Relaxed point defects in Sr12O16CsTl6Na (P3m1)

Each is one defect in a periodic cell, named by the atoms that it adds and removes. Nearby atoms may have rearranged, and its site needn't be the most stable one. Unless it was free, the lattice is the bulk crystal's, which may come from another functional.

Tl in place of one O atom (Cs3Na3O47Sr36Tl19, charge -1), relaxed in r2SCAN+rVV10:
108
Lattice="10.8481 6.2632 0 0 12.5263 0 0 0 15.5717" pbc="T T T"
Sr 7.238 6.271 0.003
Sr 1.803 9.388 0
O 3.6 2.099 1.43
O 5.409 5.216 1.424
O 9.046 5.222 1.448
O 3.616 8.344 1.441
O 1.806 11.495 1.42
O 5.43 11.486 1.412
O 9.042 11.482 1.421
O 7.232 14.608 1.415
O 0.019 2.084 1.452
O 1.819 5.207 1.453
O 0.01 8.328 1.469
O 7.26 8.351 1.469
Sr 10.769 10.486 2.82
Sr 3.669 4.207 2.928
Sr 7.227 4.173 2.927
Sr 3.621 10.438 2.916
Sr 1.815 13.507 2.923
Sr 5.387 13.59 2.947
Sr 5.448 7.357 3.021
Sr 7.247 10.43 3.002
Sr 9.049 13.562 3.006
Sr 10.812 16.654 3.022
Sr 1.817 7.307 3.085
Sr 9.052 7.298 3.091
O 0.101 12.45 4.244
O 3.715 6.231 4.252
O 5.379 9.486 4.334
O 3.621 12.48 4.333
O 7.175 12.551 4.251
O 5.454 15.673 4.337
O 8.928 15.654 4.349
O 0.004 6.15 4.37
O 7.174 6.167 4.392
O 9.15 9.449 4.37
O 1.868 9.492 4.388
Tl 1.322 3.379 5.595
Tl 5.276 5.106 5.802
Tl 5.506 11.467 5.781
Tl 1.852 11.623 5.785
Tl 7.273 14.532 5.783
Tl 9.325 11.316 5.918
Tl 8.47 5.083 6.123
Tl 3.476 8.841 6.088
Tl 2.204 6.027 6.303
Tl 10.375 7.509 6.307
Cs 7.035 8.379 6.487
Cs 10.714 14.801 6.494
Cs 3.919 14.43 6.667
Tl 1.803 1.046 9.658
Tl 3.615 4.183 9.656
Tl 1.804 7.343 9.66
Tl 5.4 7.299 9.67
Tl 9.009 7.295 9.663
Tl 7.242 10.433 9.662
Tl 5.484 13.542 9.733
Tl 9.052 13.566 9.663
Tl 10.845 16.732 9.675
Na 0.028 4.16 9.821
Na 3.62 10.439 9.915
Na 7.235 16.699 9.913
O 1.821 3.126 11.1
O 0.008 6.272 11.096
O 3.617 6.265 11.144
O 7.216 6.257 11.122
O 10.847 6.265 11.145
O 1.806 9.415 11.122
O 5.428 9.385 11.113
O 9.037 9.387 11.098
O 3.642 12.522 11.125
O 5.443 15.642 11.127
O 9.054 15.663 11.116
O 7.252 12.518 11.17
Sr 0.003 2.095 12.549
Sr 1.805 5.215 12.547
Sr 7.23 8.344 12.546
Sr 0.005 8.357 12.546
Sr 3.622 14.612 12.538
Sr 5.43 5.214 12.567
Sr 9.036 5.216 12.571
Sr 3.619 8.358 12.568
Sr 1.817 11.483 12.567
Sr 5.43 11.464 12.572
Sr 9.063 11.472 12.556
Sr 7.252 14.622 12.574
O 1.806 1.043 14.03
O 0.005 4.174 14.04
O 3.616 4.179 14.029
O 1.811 7.309 14.032
O 5.428 7.307 14.043
O 9.041 7.305 14.033
O 0.003 10.436 14.042
O 3.62 10.432 14.048
O 7.243 10.427 14.036
O 5.432 13.567 14.028
O 9.055 13.569 14.038
O 7.24 16.704 14.05
Sr 1.817 3.128 15.527
Sr 0.016 6.286 15.538
Sr 9.031 9.369 15.539
Sr 3.624 12.527 15.524
Sr 5.426 15.653 15.528
Sr 3.616 6.279 15.562
Sr 5.436 9.388 15.56
Sr 7.238 12.523 15.557
Sr 9.051 15.653 15.562
Sr 10.835 18.78 15.564

Tl in place of one O atom (Cs3Na3O47Sr36Tl19, charge -3), relaxed in r2SCAN+rVV10:
108
Lattice="10.8481 6.2632 0 0 12.5263 0 0 0 15.5717" pbc="T T T"
Sr 3.609 6.275 0.001
Sr 7.24 6.273 0
Sr 10.835 6.262 0.001
O 3.582 2.11 1.424
O 5.399 5.215 1.419
O 0.006 8.345 1.432
O 3.619 8.347 1.421
O 7.244 8.347 1.429
O 1.802 11.507 1.416
O 5.4 11.501 1.362
O 9.039 11.484 1.371
O 7.204 14.627 1.366
O 9.045 17.744 1.428
O 0.027 2.088 1.455
O 1.82 5.2 1.459
Sr 7.219 4.192 2.931
Sr 3.599 10.436 2.919
Sr 7.214 10.459 2.944
Sr 10.757 10.491 2.909
Sr 5.356 13.609 2.93
Sr 9.007 13.578 2.947
Sr 3.655 4.212 2.975
Sr 5.456 7.356 3.034
Sr 1.807 13.521 2.971
Sr 10.816 16.65 3.036
Sr 1.799 7.278 3.129
Sr 9.067 7.324 3.128
O 8.995 9.515 4.247
O 0.11 12.439 4.243
O 10.714 12.506 4.248
O 7.126 12.58 4.185
O 3.734 6.236 4.252
O 5.371 9.488 4.303
O 3.632 12.479 4.326
O 5.459 15.664 4.328
O 8.923 15.662 4.318
O 7.215 6.189 4.364
O 1.869 9.45 4.364
Tl 1.432 3.326 5.824
Tl 5.584 11.433 5.759
Tl 7.342 14.485 5.76
Tl 5.27 5.051 5.871
Tl 9.374 11.287 5.902
Tl 1.898 11.647 5.854
Tl 8.49 5.087 6.129
Tl 3.488 8.812 6.09
Tl 2.252 5.963 6.443
Tl 10.434 7.517 6.401
Cs 7.064 8.365 6.439
Cs 10.741 14.778 6.44
Cs 4.113 14.318 6.705
Tl 1.808 1.065 9.579
Tl 3.605 4.165 9.579
Tl 5.385 7.291 9.628
Tl 9.005 7.282 9.629
Tl 1.81 7.356 9.63
Tl 7.27 10.412 9.643
Tl -0.001 10.483 9.631
Tl 9.09 13.554 9.642
Na 0.042 4.15 9.791
Tl 5.513 13.522 9.762
Na 3.628 10.444 9.913
Na 7.234 16.691 9.911
O 1.806 3.134 11.091
O 7.22 6.24 11.121
O 0.01 6.259 11.102
O 3.614 6.269 11.142
O 10.841 6.266 11.141
O 1.824 9.422 11.125
O 5.433 9.378 11.11
O 9.049 9.39 11.103
O 9.063 15.662 11.11
O 3.699 12.495 11.157
O 7.277 12.502 11.189
O 5.495 15.604 11.159
Sr 0.011 2.089 12.532
Sr 1.813 5.213 12.532
Sr 5.427 5.202 12.54
Sr 7.235 8.333 12.529
Sr 0.02 8.358 12.529
Sr 1.825 11.494 12.541
Sr 3.626 14.61 12.506
Sr 3.622 8.353 12.554
Sr 5.447 11.452 12.574
Sr 9.076 11.463 12.557
Sr 7.272 14.612 12.574
Sr 9.042 17.743 12.555
O 1.803 1.049 14.019
O 0.015 4.167 14.033
O 3.611 4.179 14.017
O 7.241 4.181 14.039
O 1.815 7.307 14.026
O 5.426 7.298 14.03
O 9.045 7.303 14.026
O 0.008 10.442 14.03
O 3.616 10.43 14.038
O 7.253 10.414 14.034
O 5.429 13.569 14.023
O 9.073 13.567 14.034
Sr 1.81 3.135 15.542
Sr 5.414 3.138 15.518
Sr 5.428 9.384 15.547
Sr 3.608 12.532 15.515
Sr 7.232 12.528 15.534
Sr 0.021 6.277 15.551
Sr 1.803 9.388 15.57
Sr 9.04 9.369 15.552
Sr 9.051 15.663 15.55

Tl in place of one O atom (Cs3Na3O47Sr36Tl19, charge +2, atomic moments summing to 0.4 μB), relaxed in r2SCAN+rVV10:
108
Lattice="10.8481 6.2632 0 0 12.5263 0 0 0 15.5717" pbc="T T T"
O 5.402 5.243 1.443
O 9.066 5.251 1.435
O 3.637 8.351 1.433
O 1.811 11.514 1.431
O 5.46 11.514 1.439
O 9.053 11.517 1.448
O 7.247 14.612 1.437
O 0.041 2.112 1.468
O 3.609 2.128 1.493
O 1.841 5.229 1.469
O 0.014 8.362 1.467
O 7.246 8.378 1.469
Sr 10.797 10.532 2.781
Sr 1.838 13.48 2.843
Sr 3.713 4.24 2.873
Sr 7.232 4.178 2.854
Sr 9.041 7.327 2.942
Sr 0.003 10.433 2.949
Sr 3.664 10.437 2.859
Sr 1.822 7.35 2.955
Sr 5.458 7.35 2.97
Sr 7.241 10.449 2.968
Sr 5.426 13.598 2.964
Sr 9.062 13.609 2.97
O 0.026 0.027 4.345
O 5.457 3.196 4.34
O 7.232 6.186 4.315
O 1.907 9.464 4.318
O 9.156 9.466 4.329
O 3.62 12.479 4.304
O 8.962 15.711 4.323
O 0.062 6.186 4.366
O 3.619 6.271 4.37
O 5.382 9.456 4.363
O 7.255 12.547 4.384
Tl 0.16 2.343 5.514
Tl 8.867 5.141 5.688
Tl 1.993 11.42 5.688
Tl 5.443 5.194 5.819
Tl 1.804 5.324 5.843
Tl 3.661 8.419 5.822
Tl 5.44 11.46 5.825
Tl 9.115 11.507 5.834
Tl 7.216 14.657 5.819
Cs 7.299 8.352 6.472
Cs 3.676 14.582 6.537
Cs 10.846 14.715 6.478
Tl 10.829 6.439 7.646
Tl 1.81 7.3 9.645
Tl 5.397 7.362 9.648
Tl 9.06 13.571 9.646
Tl 3.661 4.224 9.657
Tl 7.213 10.484 9.651
Tl 5.483 13.621 9.669
Tl 1.93 1.131 9.806
Tl 8.929 7.397 9.814
Tl 0.011 10.4 9.77
Na 0.007 4.177 9.933
Na 7.26 4.22 9.933
Na 3.612 10.485 9.926
O 1.836 3.153 11.127
O 5.452 3.169 11.092
O 0.014 6.277 11.083
O 3.625 6.291 11.124
O 7.237 6.308 11.13
O 1.806 9.424 11.101
O 5.424 9.433 11.087
O 9.036 9.415 11.13
O 3.635 12.572 11.125
O 7.246 12.558 11.128
O 9.068 15.69 11.109
O 0.014 0.033 11.152
Sr 0.014 8.359 12.543
Sr 3.623 8.386 12.545
Sr 0.014 2.113 12.577
Sr 3.656 2.132 12.559
Sr 1.819 5.243 12.552
Sr 9.052 5.248 12.574
Sr 5.439 5.251 12.556
Sr 7.214 8.393 12.564
Sr 1.82 11.51 12.574
Sr 5.439 11.51 12.554
Sr 9.055 11.509 12.552
Sr 7.256 14.646 12.552
O 1.832 1.071 14.044
O 0.01 4.202 14.049
O 3.635 4.201 14.036
O 7.244 4.2 14.046
O 1.819 7.336 14.028
O 5.43 7.337 14.034
O 9.044 7.338 14.045
O 0.014 10.459 14.034
O 3.629 10.467 14.041
O 7.249 10.464 14.035
O 5.443 13.601 14.035
O 9.061 13.596 14.03
Sr 0 0.018 15.52
Sr 5.447 3.144 15.509
Sr 1.83 3.156 15.516
Sr 0.018 6.31 15.5
Sr 3.627 6.302 15.517
Sr 7.238 6.293 15.533
Sr 1.815 9.417 15.526
Sr 5.444 9.418 15.526
Sr 9.036 9.41 15.517
Sr 3.65 12.549 15.509
Sr 7.249 12.549 15.538
Sr 9.062 15.676 15.53

Tl in place of one O atom (Cs3Na3O47Sr36Tl19, charge -2, atomic moments summing to 0.4 μB), relaxed in r2SCAN+rVV10:
108
Lattice="10.8481 6.2632 0 0 12.5263 0 0 0 15.5717" pbc="T T T"
Sr 7.237 6.271 0.001
O 3.591 2.107 1.423
O 5.403 5.214 1.422
O 0.012 8.341 1.445
O 3.619 8.345 1.425
O 7.25 8.347 1.442
O 1.803 11.502 1.418
O 5.414 11.496 1.377
O 9.044 11.482 1.391
O 7.214 14.619 1.385
O 9.047 17.744 1.43
O 0.026 2.089 1.453
O 1.821 5.2 1.452
Sr 7.228 4.182 2.926
Sr 3.615 10.436 2.911
Sr 10.762 10.491 2.876
Sr 5.371 13.6 2.938
Sr 3.66 4.208 2.957
Sr 5.454 7.354 3.027
Sr 7.227 10.447 2.967
Sr 1.814 13.515 2.95
Sr 9.028 13.571 2.971
Sr 10.816 16.654 3.031
Sr 1.809 7.289 3.106
Sr 9.061 7.311 3.111
O 3.724 6.232 4.25
O 0.106 12.446 4.241
O 7.149 12.569 4.21
O 5.374 9.48 4.318
O 9.042 9.486 4.286
O 3.633 12.471 4.325
O 10.772 12.482 4.293
O 5.466 15.668 4.329
O 8.931 15.662 4.335
O 7.197 6.174 4.377
O 1.876 9.469 4.37
Tl 1.386 3.341 5.718
Tl 5.29 5.074 5.83
Tl 5.561 11.443 5.769
Tl 1.893 11.619 5.811
Tl 7.323 14.496 5.773
Tl 9.367 11.29 5.905
Tl 8.492 5.073 6.122
Tl 3.499 8.818 6.083
Tl 2.258 5.976 6.378
Tl 10.442 7.484 6.372
Cs 7.076 8.368 6.456
Cs 10.746 14.775 6.462
Cs 4.045 14.361 6.681
Tl 1.809 1.05 9.62
Tl 3.612 4.174 9.62
Tl 1.809 7.347 9.648
Tl 5.395 7.298 9.648
Tl 9.009 7.287 9.648
Tl 9.071 13.558 9.65
Tl 7.259 10.42 9.65
Tl 5.499 13.531 9.747
Tl 10.843 16.735 9.653
Na 0.038 4.153 9.795
Na 3.623 10.441 9.911
Na 7.235 16.697 9.908
O 1.816 3.128 11.087
O 0.012 6.264 11.096
O 3.613 6.267 11.137
O 7.216 6.251 11.117
O 10.844 6.267 11.138
O 1.814 9.418 11.118
O 5.43 9.382 11.108
O 9.048 9.385 11.097
O 3.665 12.509 11.135
O 5.464 15.628 11.134
O 9.056 15.662 11.109
O 7.267 12.511 11.174
Sr 0.009 2.093 12.541
Sr 1.809 5.211 12.539
Sr 7.233 8.34 12.535
Sr 0.012 8.359 12.536
Sr 3.623 14.613 12.521
Sr 5.429 5.211 12.553
Sr 3.62 8.355 12.559
Sr 1.817 11.486 12.554
Sr 5.44 11.459 12.568
Sr 9.07 11.465 12.551
Sr 7.26 14.618 12.571
Sr 9.04 17.743 12.559
O 1.806 1.046 14.019
O 0.009 4.172 14.032
O 3.613 4.18 14.019
O 1.813 7.307 14.024
O 5.427 7.303 14.031
O 9.043 7.304 14.024
O 0.002 10.441 14.033
O 3.62 10.432 14.034
O 7.25 10.422 14.03
O 5.429 13.568 14.02
O 9.065 13.566 14.027
O 7.243 16.706 14.037
Sr 1.811 3.13 15.533
Sr 5.421 3.136 15.52
Sr 0.019 6.282 15.547
Sr 9.038 9.368 15.547
Sr 3.613 12.529 15.521
Sr 7.239 12.527 15.542
Sr 3.614 6.277 15.568
Sr 10.837 6.263 15.569
Sr 1.805 9.388 15.567
Sr 5.432 9.385 15.55
Sr 9.051 15.653 15.555

Tl in place of one Sr atom (Cs3Na3O48Sr35Tl19, charge +1), relaxed in r2SCAN+rVV10:
108
Lattice="10.8481 6.2632 0 0 12.5263 0 0 0 15.5717" pbc="T T T"
Sr 7.233 6.269 -0.001
O 0.001 2.161 1.507
O 1.74 5.183 1.51
O 5.39 5.223 1.469
O 9.061 5.24 1.47
O 0.003 8.343 1.495
O 3.604 8.311 1.47
O 7.231 8.356 1.496
O 9.104 11.44 1.511
O 1.782 11.512 1.469
O 5.461 11.486 1.469
O 3.613 14.608 1.496
O 7.241 14.582 1.467
Tl 0.001 4.172 2.82
Sr 7.231 4.174 2.93
Sr 3.615 10.436 2.924
Sr 1.82 1.055 2.995
Sr 3.611 4.155 2.989
Sr 1.791 7.312 2.997
Sr 5.432 7.307 3.003
Sr 9.024 7.314 2.987
Sr -0.001 10.426 3.002
Sr 7.233 10.421 2.998
Sr 5.416 13.571 3.003
Sr 9.054 13.576 2.99
O 1.618 3.24 4.271
O 9.229 9.5 4.267
O 10.845 12.306 4.267
O 5.473 3.171 4.374
O 7.243 6.196 4.376
O 3.602 6.25 4.401
O 10.846 6.277 4.401
O 1.87 9.418 4.375
O 5.369 9.433 4.376
O 3.603 12.457 4.375
O 7.248 12.517 4.403
O 8.976 15.68 4.377
Tl -0.001 2.149 5.805
Tl 1.751 5.189 5.807
Tl 5.469 5.192 5.844
Tl 3.615 8.398 5.847
Tl 9.094 11.446 5.805
Tl 1.846 11.454 5.846
Tl 5.378 11.456 5.845
Tl 7.227 14.665 5.848
Tl 8.998 17.717 5.85
Cs 7.226 8.348 6.508
Cs 0 8.352 6.505
Cs 3.619 14.611 6.505
Tl 3.619 4.175 9.691
Tl 1.809 7.307 9.696
Tl 5.426 7.306 9.693
Tl 9.038 7.304 9.693
Tl 0.002 10.436 9.694
Tl 7.228 10.436 9.694
Tl 1.809 13.566 9.696
Tl 5.424 13.57 9.694
Tl 9.038 13.57 9.69
Na 0.002 4.173 9.959
Na 7.232 4.175 9.959
Na 3.613 10.437 9.953
O 1.814 3.129 11.133
O 5.42 3.129 11.133
O 7.234 6.264 11.134
O 1.808 9.392 11.136
O 5.423 9.393 11.132
O 9.038 9.39 11.131
O 3.619 12.524 11.132
O 10.846 12.528 11.13
O 9.043 15.653 11.132
O 3.618 6.262 11.164
O 7.232 12.526 11.165
O 10.845 18.786 11.163
Sr 0.001 2.085 12.576
Sr 1.805 5.221 12.578
Sr 5.428 5.214 12.581
Sr 0 8.351 12.561
Sr 3.618 8.35 12.583
Sr 7.226 8.351 12.559
Sr 1.811 11.484 12.58
Sr 5.422 11.478 12.583
Sr 9.042 11.477 12.58
Sr 3.62 14.605 12.561
Sr 7.231 14.62 12.581
Sr 9.037 17.739 12.583
O 1.804 1.047 14.079
O 0.002 4.169 14.069
O 3.609 4.173 14.069
O 7.231 4.175 14.08
O 1.806 7.304 14.076
O 5.417 7.297 14.076
O 9.04 7.31 14.069
O 0.004 10.448 14.074
O 3.612 10.437 14.068
O 7.235 10.436 14.075
O 5.436 13.563 14.076
O 9.04 13.565 14.071
Sr 9.031 9.385 15.547
Sr 10.844 12.533 15.544
Sr 1.822 3.128 15.551
Sr 5.414 3.126 15.565
Sr 3.624 6.262 15.557
Sr 1.807 9.396 15.568
Sr 5.418 9.39 15.562
Sr 3.621 12.524 15.563
Sr 7.227 12.529 15.559
Sr 9.05 15.654 15.564
Sr 10.84 18.779 15.558

Tl in place of one Sr atom (Cs3Na3O48Sr35Tl19, charge -1), relaxed in r2SCAN+rVV10:
108
Lattice="10.8481 6.2632 0 0 12.5263 0 0 0 15.5717" pbc="T T T"
Sr 0.009 0.008 0.007
Sr 3.611 6.248 0.002
Sr 3.633 12.54 0.007
Sr 7.219 12.53 0.021
Sr 5.42 15.64 0.015
O 3.526 2.139 1.401
O 1.817 5.23 1.445
O 10.842 8.342 1.443
O 5.437 11.376 1.369
O 7.334 14.654 1.368
O 5.41 5.224 1.456
O 3.619 8.326 1.451
O 7.235 8.338 1.471
O 0.008 8.354 1.473
O 1.802 11.493 1.454
O 9.022 11.496 1.459
O 9.061 17.756 1.454
Sr 0.007 4.173 2.917
Sr 3.62 10.465 2.939
Sr 7.208 16.684 2.938
Sr 3.645 4.135 3.019
Sr 1.795 7.308 2.984
Sr 5.444 7.322 3.002
Sr 9.033 7.319 2.987
Sr 0.002 10.416 3
Sr 7.226 10.446 3.012
Sr 1.855 13.567 3.016
Tl 5.407 13.579 3.022
Sr 9.03 13.57 3.017
O 1.747 3.167 4.367
O 0.028 6.177 4.367
O 7.254 6.213 4.356
O 3.615 6.286 4.391
O 1.863 9.398 4.357
O 5.355 9.449 4.376
O 9.129 9.417 4.368
O 8.961 15.693 4.373
O 10.829 18.777 4.392
O 5.493 3.41 4.557
O 3.406 12.328 4.555
O 7.451 12.398 4.592
Tl 0.006 2.116 5.831
Tl 1.782 5.198 5.833
Tl 8.973 5.206 5.83
Tl 3.599 8.413 5.832
Tl 5.468 5.295 5.908
Tl 1.766 11.405 5.909
Tl 9.161 11.416 5.898
Tl 5.371 11.469 5.866
Tl 7.221 14.664 5.865
Cs 7.243 8.381 6.477
Cs 3.625 14.61 6.469
Cs 10.822 14.586 6.477
Tl 1.809 1.045 9.674
Tl 3.619 4.176 9.674
Tl 1.811 7.305 9.67
Tl 5.421 7.311 9.67
Tl 9.045 7.307 9.669
Tl 7.224 10.449 9.678
Tl 5.427 13.572 9.68
Tl 9.026 13.574 9.681
Tl 10.845 16.705 9.671
Na 10.844 10.442 9.932
Na 3.62 10.441 9.953
Na 7.23 16.698 9.953
O 0.001 0.005 11.145
O 1.808 3.134 11.112
O 0 6.266 11.103
O 3.613 6.262 11.143
O 7.239 6.263 11.102
O 1.812 9.391 11.105
O 5.426 9.402 11.124
O 9.037 9.395 11.103
O 3.624 12.532 11.112
O 5.423 15.652 11.117
O 9.035 15.658 11.123
O 7.226 12.529 11.153
Sr 0.002 8.353 12.55
Sr 3.612 2.086 12.565
Sr 1.802 5.219 12.572
Sr 5.429 5.216 12.576
Sr 9.039 5.221 12.577
Sr 3.618 8.35 12.574
Sr 7.235 8.344 12.55
Sr 10.845 8.36 12.57
Sr 1.821 11.486 12.575
Sr 5.42 11.484 12.592
Sr 9.04 11.484 12.577
Sr 7.236 14.616 12.587
O 1.802 1.045 14.032
O 3.618 4.178 14.029
O 7.23 4.178 14.039
O 1.805 7.309 14.041
O 5.428 7.289 14.032
O 9.041 7.312 14.045
O 0.022 10.447 14.029
O 3.611 10.432 14.041
O 7.238 10.43 14.028
O 10.833 10.448 14.042
O 5.423 13.577 14.05
O 9.05 13.568 14.032
Sr 1.795 3.142 15.546
Sr 5.431 9.364 15.548
Sr 9.072 15.674 15.544
Sr 7.241 6.248 15.561
Sr 1.82 9.392 15.565
Sr 9.019 9.4 15.564
Sr 10.842 12.543 15.564
